Relaxed structures: amorphous Ge28Sb12Se60

A learned potential made each cell by melting and quenching, and DFT then relaxed it at 0 K.

A cell of the glass, with its volume free (Ge28Sb12Se60), relaxed in r2SCAN+rVV10:
100
Lattice="14.324 0 0 0 14.324 0 0 0 14.324" pbc="T T T"
Se 12.117 12.155 0.118
Sb 2.397 10.622 0.456
Ge 6.793 8.108 0.614
Ge 7.604 11.659 0.577
Ge 1.877 3.543 0.996
Se 5.378 6.19 0.984
Se 10.42 8.188 1.012
Ge 2.227 14.262 0.95
Sb 2.943 6.936 1.104
Se 5.726 10.312 1.148
Ge 8.874 2.759 1.902
Se 13.927 7.584 1.915
Se 0.144 2.434 2.062
Se 6.268 2.62 2.172
Ge 11.132 12.569 2.209
Se 11.547 0.61 2.343
Sb 11.724 6.227 2.275
Se 1.11 11.796 2.299
Ge 6.601 0.069 2.56
Ge 8.403 8.167 2.582
Se 8.864 11.833 2.613
Se 4.154 13.786 2.57
Se 2.763 4.899 2.807
Se 8.283 5.732 3.188
Se 3.499 8.615 3.224
Ge 0.25 4.375 3.737
Se 12.47 11.37 3.776
Se 9.115 2.322 4.348
Sb 3.058 11.459 4.418
Ge 6.815 2.565 4.552
Ge 11.943 0.623 4.69
Ge 3.729 0.906 4.713
Se 11.434 7.246 4.692
Ge 5.847 8.22 4.984
Sb 1.948 7.763 5.069
Ge 9.326 6.253 5.248
Se 14.101 14.106 5.251
Se 6.137 0.457 5.413
Se 12.271 2.87 5.464
Se 10.071 13.8 5.632
Se 1.583 3.501 5.694
Se 5.689 4.323 5.663
Ge 11.221 11.759 5.771
Se 1.374 10.117 5.957
Se 5.435 10.484 6.029
Se 9.556 10.099 6.086
Se 2.784 13.428 6.151
Ge 14.316 1.92 6.347
Se 4.095 7.156 6.606
Se 7.871 7.539 6.711
Se 9.576 4.476 6.826
Ge 4.531 2.571 7.119
Se 12.497 11.362 7.732
Ge 3.947 9.442 7.785
Sb 7.474 5.154 8.145
Ge 10.796 9.712 8.086
Se 11.663 7.497 8.35
Se 10.488 1.599 8.483
Se 6.706 2.233 8.602
Se 0.009 1.627 8.69
Sb 7.4 10.958 8.704
Se 3.514 4.072 8.944
Sb 12.377 3.33 9.046
Sb 4.67 13.702 9.234
Se 5.949 8.823 9.384
Se 0.487 9.543 9.424
Sb 2.21 7.585 9.729
Se 2.674 12.114 9.82
Se 9.431 9.968 10.001
Ge 13.138 8.056 10.133
Ge 5.174 3.052 10.198
Se 9.343 5.113 10.211
Se 0.12 6.1 10.558
Se 6.579 12.562 10.607
Ge 10.617 1.131 10.755
Se 10.98 13.16 11.005
Se 4.45 0.987 11.338
Se 12.183 2.675 11.587
Se 8.396 1.517 11.777
Ge 5.243 9.548 11.76
Ge 2.167 2.152 11.922
Ge 8.215 4.012 11.945
Se 5.884 4.46 11.938
Se 3.363 7.823 11.989
Ge 1.893 12.643 12.008
Se 12.152 8.94 12.1
Se 0.587 0.253 12.166
Se 7.159 8.08 12.595
Sb 10.243 6.945 12.892
Se 0.624 10.844 12.855
Se 8.822 10.952 13.044
Ge 10.191 12.94 13.239
Se 1.678 5.065 13.528
Se 12.314 5.43 13.5
Sb 14.163 7.214 13.574
Se 3.657 12.744 13.648
Se 8.959 4.67 14.041
Ge 8.944 0.72 14.147
Se 3.444 2.08 14.269
Se 6.768 13.846 14.255

A cell of the glass, with its volume free (Ge28Sb12Se60), relaxed in r2SCAN+rVV10:
100
Lattice="14.3124 0 0 0 14.3124 0 0 0 14.3124" pbc="T T T"
Sb 14.116 12.84 0.122
Se 2.027 14.244 0.303
Se 5.578 12.834 0.542
Ge 8.751 2.675 0.663
Ge 3.259 12.321 0.746
Se 5.59 6.124 0.766
Se 1.668 6.129 0.883
Se 8.878 0.393 1.106
Se 0.047 2.499 1.18
Se 13.044 9.218 1.231
Sb 11.728 1.499 1.272
Se 3.602 2.994 1.304
Ge 10.682 9.007 1.682
Ge 3.523 7.484 2.123
Se 6.624 9.41 2.286
Ge 5.643 11.584 2.58
Se 13.431 13.216 2.605
Ge 5.311 4.389 2.716
Se 8.49 3.761 2.753
Se 10.23 11.049 2.808
Sb 1.339 4.364 2.878
Se 9.892 7.088 2.885
Se 13.15 5.575 2.954
Se 3.322 11.542 3.019
Ge 0.119 1.042 3.108
Se 1.254 8.706 3.472
Se 5.647 1.183 3.707
Ge 8.201 10.348 3.817
Sb 8.239 1.48 4.047
Se 3.674 5.906 3.995
Se 2.238 1.081 4.051
Ge 13.899 7.203 4.389
Se 7.018 12.341 4.363
Se 13.04 2.178 4.595
Ge 10.272 7.683 5.16
Se 12.342 8.866 5.216
Se 11.518 13.477 5.394
Sb 2.376 8.312 5.827
Se 8.467 9.092 5.804
Ge 0.912 2.18 5.936
Ge 5.48 1.697 6.045
Se 0.764 6.31 6.248
Se 7.553 2.855 6.331
Se 10.113 5.713 6.495
Se 3.778 3.255 6.588
Sb 0.614 10.448 6.807
Ge 10.346 11.916 7
Se 0.546 14.094 6.969
Se 4.821 13.977 7.074
Ge 12.506 0.033 7.31
Se 8.571 13.703 7.258
Se 5.678 6.322 7.387
Se 11.595 2.197 7.824
Se 2.799 11.316 8.026
Ge 8.892 1.543 8.627
Ge 6.576 13.012 8.584
Se 10.494 9.481 8.674
Sb 4.947 4.215 8.786
Se 0.279 8.793 8.846
Se 11.947 12.61 8.882
Sb 9.882 6.538 8.991
Se 0.58 2.298 9.139
Ge 7.135 7.102 9.078
Se 6.903 9.633 9.195
Sb 2.223 0.213 9.382
Se 13.073 5.168 9.487
Se 2.703 5.371 9.522
Se 6.459 0.917 9.869
Se 9.106 4.089 9.912
Ge 2.128 9.941 9.857
Ge 12.511 2.765 10.157
Ge 12.285 8.557 10.174
Se 3.729 8.339 10.593
Ge 1.893 3.498 10.718
Ge 8.988 9.48 10.716
Se 6.176 6.177 11.113
Ge 5.369 9.982 11.095
Se 4.507 12.255 11.101
Se 9.967 0.972 11.17
Se 3.577 1.989 11.197
Se 0.709 13.275 11.182
Ge 11.05 13.011 11.402
Se 8.692 11.866 11.511
Ge 13.612 5.764 11.718
Ge 2.253 11.56 11.666
Se 12.353 10.338 11.89
Sb 7.639 0.366 12.087
Sb 8.341 5.173 12.152
Se 0.656 7.702 12.204
Se 0.463 3.876 12.594
Se 11.716 6.481 12.999
Se 6.373 9.247 13.053
Se 7.104 3.007 13.179
Ge 12.951 8.511 13.273
Se 12.562 0.339 13.414
Se 2.369 10.474 13.794
Sb 3.639 4.886 13.879
Se 9.446 8.706 14.036
Ge 8.064 10.842 14.005
Se 10.811 3.477 14.128

A cell of the glass, with its volume free (Ge28Sb12Se60), relaxed in r2SCAN+rVV10:
100
Lattice="14.2183 0 0 0 14.2183 0 0 0 14.2183" pbc="T T T"
Se 3.422 0.581 0.073
Se 9.787 7.554 0.112
Se 10.448 3.901 0.236
Sb 6.383 11.758 0.155
Se 10.396 0.091 0.45
Ge 9.028 2.042 0.526
Se 13.944 13.634 0.513
Se 12.913 9.704 0.579
Ge 13.028 1.806 0.663
Se 1.968 7.677 0.662
Se 1.131 3.46 0.795
Se 6.82 5.686 1.185
Ge 6.463 3.342 1.445
Ge 1.994 13.363 1.469
Se 12.795 6.054 1.616
Ge 14.134 8.048 1.727
Ge 2.779 1.998 1.826
Se 2.656 11.12 1.824
Se 7.388 9.77 2.015
Ge 9.734 10.882 2.093
Sb 3.391 6.026 2.165
Ge 0.02 4.489 2.713
Se 8.268 2.455 2.761
Se 4.635 3.018 2.958
Se 12.797 12.071 3.242
Se 10.707 8.723 3.288
Se 1.912 0.515 3.463
Se 4.336 8.115 3.563
Se 12.877 3.037 3.945
Ge 10.827 4.554 3.858
Se 0.256 8.591 4.049
Ge 7.052 11.044 4.034
Se 1.709 5.391 4.065
Se 9.104 12.19 4.093
Se 8.156 6.438 4.201
Ge 12.548 9.928 4.2
Se 5.234 12.543 4.18
Sb 3.089 11.142 4.306
Ge 6.122 7.465 4.992
Se 7.52 0.595 5.269
Ge 12.77 12.704 5.547
Se 11.877 6.258 5.628
Se 11.476 0.415 5.724
Sb 9.657 7.996 5.671
Se 9.736 3.287 5.863
Se 6.98 9.511 5.946
Sb 6.593 2.881 6.118
Se 0.746 13.142 6.374
Se 4.157 1.791 6.546
Se 12.061 10.559 6.465
Se 5.452 6.037 6.729
Sb 14.029 1.255 7.125
Ge 10.827 4.822 7.23
Sb 1.348 9.818 7.245
Se 1.747 7.213 7.47
Ge 7.402 14.103 7.504
Ge 2.537 3.568 7.556
Se 3.831 10.088 7.716
Se 9.276 12.755 8.053
Se 5.515 12.996 8.331
Sb 10.471 0.877 8.419
Se 9.222 6.212 8.38
Se 7.267 2.124 8.572
Sb 4.105 7.461 8.579
Se 12.178 3.57 8.707
Ge 4.611 1.22 8.944
Se 1.688 1.675 9.006
Se 12.942 7.536 9.038
Sb 0.149 5.288 9.066
Se 12.826 0.083 9.267
Se 3.981 4.495 9.412
Ge 12.31 11.737 9.489
Se 0.552 10.97 9.575
Ge 10.834 7.036 9.97
Se 6.523 9.747 10.1
Ge 7.264 12.271 10.551
Sb 3.381 12.282 10.826
Se 10.286 9.145 10.93
Se 9.358 0.878 11.057
Se 2.849 8.194 11.226
Ge 2.575 3.51 11.273
Ge 4.476 9.941 11.365
Se 0.775 5.285 11.527
Se 11.245 5.31 11.53
Se 7.61 5.272 11.632
Ge 0.702 9.487 11.721
Se 12.275 12.353 12.037
Se 5.448 13.271 12.095
Se 12.917 1.954 12.349
Ge 7.983 8.955 12.259
Ge 0.273 13.709 12.271
Ge 11.173 0.347 12.362
Se 1.798 11.529 12.809
Se 8.557 11.32 12.969
Ge 9.452 5.575 13.057
Sb 5.593 6.103 13.111
Ge 11.919 7.976 13.07
Se 4.162 3.997 13.207
Se 6.905 2.106 13.673
Se 5.063 9.658 13.659

A cell of the glass, with its volume free (Ge28Sb12Se60), relaxed in r2SCAN+rVV10:
100
Lattice="14.3931 0 0 0 14.3931 0 0 0 14.3931" pbc="T T T"
Sb 11.354 9.002 0.144
Ge 10.978 4.081 0.23
Ge 12.368 13.11 0.589
Se 6.411 5.357 0.866
Ge 2.345 0.631 1.042
Se 1.695 5.556 0.992
Ge 8.445 6.52 1.028
Se 14.337 11.868 0.984
Se 9.199 2.628 1.055
Se 10.269 12.106 1.113
Se 6.908 12.381 1.079
Se 8.559 8.926 1.21
Ge 13.834 6.111 1.416
Se 12.458 0.882 1.567
Se 4.159 10.058 1.635
Se 12.569 4.164 1.987
Se 3.741 2.296 2.064
Ge 4.547 12.505 2.188
Ge 12.277 9.285 2.624
Ge 1.556 8.823 2.681
Se 9.678 6.091 3.001
Se 1.245 14.371 3.041
Ge 13.662 11.267 3.189
Se 13.629 7.439 3.458
Ge 10.28 11.979 3.539
Sb 8.383 3.887 3.56
Ge 4.71 9.025 3.713
Ge 2.255 1.976 3.887
Se 6.752 7.813 3.861
Se 10.354 2.22 4.154
Se 5.081 4.257 4.231
Se 10.405 9.602 4.163
Se 12.329 12.986 4.215
Se 0.895 3.83 4.339
Se 2.988 7.53 4.261
Se 1.152 10.63 4.392
Se 8.475 12.868 4.641
Se 4.839 10.9 5.114
Se 3.382 1.157 5.847
Sb 5.793 6.291 5.838
Sb 7.328 10.618 5.924
Se 14.208 0.734 6.153
Ge 4.917 2.923 6.157
Se 8.355 5.314 6.194
Ge 12.003 10.117 6.238
Se 6.893 1.609 6.538
Ge 10.683 2.444 6.468
Se 12.293 4.265 6.593
Ge 0.397 3.123 6.712
Se 11.912 7.681 6.849
Ge 8.454 3.193 7.335
Se 6.238 12.562 7.259
Sb 12.093 0.373 7.478
Ge 0.71 12.193 7.459
Se 6.162 8.581 7.775
Se 4.417 4.457 7.926
Se 0.497 9.571 7.865
Se 10.122 10.649 7.937
Ge 3.087 9.848 8.126
Ge 10.931 8.59 8.758
Se 2.761 12.312 8.94
Sb 12.222 4.418 9.21
Ge 7.409 12.662 9.243
Se 9.478 13.881 9.22
Se 0.226 5.349 9.337
Se 2.328 1.668 9.543
Se 13.498 12.51 9.512
Se 12.631 1.815 9.608
Se 8.33 3.393 9.745
Ge 7.438 8.331 9.705
Se 9.417 7.045 9.75
Se 2.83 7.929 9.778
Sb 4.548 2.873 10.023
Ge 14.071 10.218 10.026
Se 5.98 0.077 10.098
Ge 8.169 1.087 10.361
Ge 7.362 10.619 10.606
Se 12.26 8.873 10.721
Sb 1.042 3.447 10.976
Ge 1.277 12.883 10.999
Se 5.049 10.773 11.302
Ge 4.385 8.429 11.41
Se 6.387 7.137 11.481
Se 3.271 4.637 11.611
Se 1.022 10.534 11.889
Se 8.693 11.06 12.506
Se 8.745 0.852 12.642
Se 11.987 3.143 12.691
Se 12.55 13.718 12.693
Sb 1.546 6.558 12.981
Sb 6.341 13.957 13.152
Se 9.805 5.86 13.531
Sb 7.504 3.509 13.565
Se 3.539 8.058 13.587
Ge 13.194 1.363 13.774
Se 1.112 1.912 13.761
Se 13.21 7.289 13.854
Se 5.488 1.86 13.961
Sb 6.74 10.14 14.033
Se 3.46 13.247 14.3

A cell of the glass, with its volume free (Ge28Sb12Se60), relaxed in r2SCAN+rVV10:
100
Lattice="14.4089 0 0 0 14.4089 0 0 0 14.4089" pbc="T T T"
Ge 9.188 7.43 0.045
Ge 11.31 10.907 0.147
Se 12.839 0.664 0.505
Sb 6.391 4.58 0.629
Se 9.885 12.719 0.579
Ge 2.858 2.329 0.685
Se 2.729 11.076 1.089
Sb 10.546 2.907 1.339
Se 6.177 13.103 1.315
Se 2.208 7.197 1.375
Ge 12.844 7.48 1.531
Sb 7.39 10.849 1.515
Se 6.127 6.953 1.572
Ge 0.925 9.378 1.769
Se 11.244 9.422 2.007
Se 2.543 0.547 2.234
Se 3.574 3.999 2.247
Ge 9.61 6.473 2.423
Se 9.455 0.902 2.518
Se 8.541 4.261 2.579
Ge 3.672 10.975 3.21
Se 11.811 6.072 3.283
Se 5.789 9.847 3.376
Ge 3.731 2.051 3.638
Ge 9.072 11.567 3.607
Ge 5.948 13.663 3.611
Sb 3.459 7.398 3.704
Se 6.044 1.607 3.873
Se 13.174 1.38 4.047
Se 11.297 12.383 4.136
Ge 11.031 0.341 4.176
Se 8.272 7.465 4.253
Se 2.209 9.573 4.473
Se 3.917 12.911 4.602
Se 7.815 13.092 4.936
Se 1.706 5.935 4.986
Ge 9.16 9.516 5.033
Se 5.628 4.993 5.369
Sb 12.178 3.119 5.73
Se 2.744 2.336 5.791
Ge 3.345 4.634 6.049
Se 10.194 1.455 6.125
Se 11.171 9.128 6.339
Ge 6.661 7.204 6.765
Se 4.497 8.454 6.822
Se 7.725 10.095 6.924
Se 1.265 11.98 6.943
Se 8.857 4.446 6.962
Se 12.304 6.19 7.499
Se 12.607 13.629 7.565
Se 6.98 0.523 7.689
Se 13.921 2.844 7.779
Ge 6.552 4.816 7.783
Sb 10.066 13.21 7.917
Ge 9.659 9.463 8.14
Se 0.976 8.089 8.179
Sb 13.561 11.354 8.307
Se 3.127 4.901 8.397
Ge 3.235 7.295 8.389
Sb 5.367 2.44 8.468
Ge 10.169 5.683 8.482
Se 4.097 13.236 8.779
Ge 13.045 4.618 9.144
Sb 2.584 11.17 9.114
Sb 0.608 0.403 9.425
Se 9.037 7.555 9.481
Se 10.312 11.195 9.613
Se 10.075 0.52 9.884
Ge 7.722 0.603 9.928
Se 10.968 4.286 10.252
Se 12.42 8.201 10.331
Ge 0.258 7.545 10.395
Ge 5.664 9.711 10.41
Se 2.484 1.909 10.534
Se 4.081 7.727 10.538
Se 0.519 12.207 10.519
Se 6.736 2.603 10.726
Se 0.332 5.18 10.741
Ge 4.794 13.138 11.053
Se 13.297 1.312 11.217
Se 7.146 13.18 11.333
Sb 6.389 6.203 11.573
Se 4.121 11.081 11.944
Se 1.43 8.743 12.084
Ge 3.448 0.495 12.168
Se 6.849 8.619 12.344
Ge 12.191 8.395 12.674
Se 10.307 9.816 12.702
Se 4.414 5.484 13.187
Sb 11.015 14.293 13.175
Ge 0.077 1.186 13.284
Se 8.31 5.247 13.296
Se 1.694 13.852 13.426
Se 9.515 2.008 13.484
Se 4.714 1.806 13.681
Ge 14.235 9.329 13.793
Se 11.528 6.42 13.907
Se 13.436 11.656 13.85
Se 1.012 3.269 13.955
Ge 4.391 7.806 14.318

A cell of the glass, with its volume free (Ge28Sb12Se60), relaxed in r2SCAN+rVV10:
100
Lattice="14.2868 0 0 0 14.2868 0 0 0 14.2868" pbc="T T T"
Se 7.212 1.075 0.235
Se 0.047 0.77 0.319
Se 1.14 4.485 0.439
Ge 9.606 1.249 0.481
Ge 5.243 11.594 0.468
Ge 3.434 4.857 0.607
Se 7.225 5.595 0.761
Sb 1.748 8.906 1.018
Se 4.37 13.65 1.317
Ge 11.736 8.476 1.554
Se 7.911 9.004 1.59
Se 10.812 6.308 1.84
Se 3.76 6.96 1.768
Se 4.087 2.969 1.882
Se 8.424 12.496 1.997
Se 13.957 7.802 2.181
Ge 8.523 6.849 2.284
Sb 6.652 3.073 2.38
Se 5.029 10.305 2.457
Ge 13.557 1.074 2.59
Se 9.728 1.904 2.749
Se 12.812 3.364 2.734
Ge 3.817 12.24 3.134
Se 12.117 13.544 3.119
Ge 8.859 10.483 3.206
Se 1.5 11.786 3.271
Se 11.182 9.94 3.405
Se 6.323 0.919 3.929
Sb 8.667 14.118 4.031
Se 1.045 1.248 4.191
Se 1.675 5.189 4.286
Ge 0.082 3.442 4.512
Ge 6.448 4.845 4.609
Se 8.163 6.599 4.621
Se 7.45 10.768 5.102
Sb 13.2 12.603 5.286
Se 4.23 12.974 5.335
Sb 11.252 5.315 5.497
Se 3.932 2.359 5.574
Se 2.843 9.198 5.643
Se 4.851 6.207 5.852
Sb 2.009 11.629 5.91
Ge 3.168 4.547 6.018
Se 12.116 7.729 6.006
Se 7.563 3.416 6.303
Se 10.956 11.666 6.435
Se 13.192 3.853 6.54
Ge 6.779 14.02 6.751
Se 13.083 0.311 6.922
Ge 0.258 7.611 7.447
Ge 8.474 10.954 7.373
Se 9.287 0.756 7.55
Sb 5.48 2.158 7.69
Se 8.055 8.513 7.787
Sb 4.275 9.102 7.864
Ge 11.195 13.533 7.88
Se 10.303 5.24 7.953
Ge 7.766 5.261 7.994
Se 13.879 9.973 8.166
Se 2.601 4.7 8.324
Ge 11.119 7.656 8.331
Se 6.451 12.12 8.356
Se 2.962 0.571 8.457
Sb 1.212 2.578 8.772
Se 3.241 11.289 8.996
Se 2.481 7.781 9.329
Se 13.272 6.439 9.414
Ge 9.347 1.841 9.727
Ge 1.402 9.887 9.684
Se 7.838 3.643 9.927
Se 11.543 2.699 9.955
Ge 8.018 8.633 10.142
Se 11.486 12.995 10.181
Sb 13.076 0.715 10.667
Ge 2.75 0.47 10.844
Se 9.405 10.464 10.824
Se 5.773 8.698 10.87
Se 8.473 0.281 11.28
Se 1.897 2.647 11.311
Se 9.137 6.871 11.328
Sb 5.593 11.342 11.288
Se 1.218 12.986 11.287
Ge 12.9 7.775 11.366
Ge 10.653 8.666 11.838
Ge 0.479 9.32 11.919
Sb 6.558 1.857 12.088
Se 4.645 14.235 12.159
Ge 0.827 5.448 12.494
Se 4.62 5.223 12.889
Se 2.041 7.754 12.905
Se 12.8 6.165 13.066
Se 3.675 10.704 13.129
Ge 12.308 0.855 13.301
Se 7.183 11.527 13.439
Se 10.938 2.833 13.628
Se 14.274 10.786 13.73
Ge 1.837 12.554 13.678
Se 10.906 9.721 13.983
Ge 5.528 7.263 14.103
Se 10.751 13.549 14.182
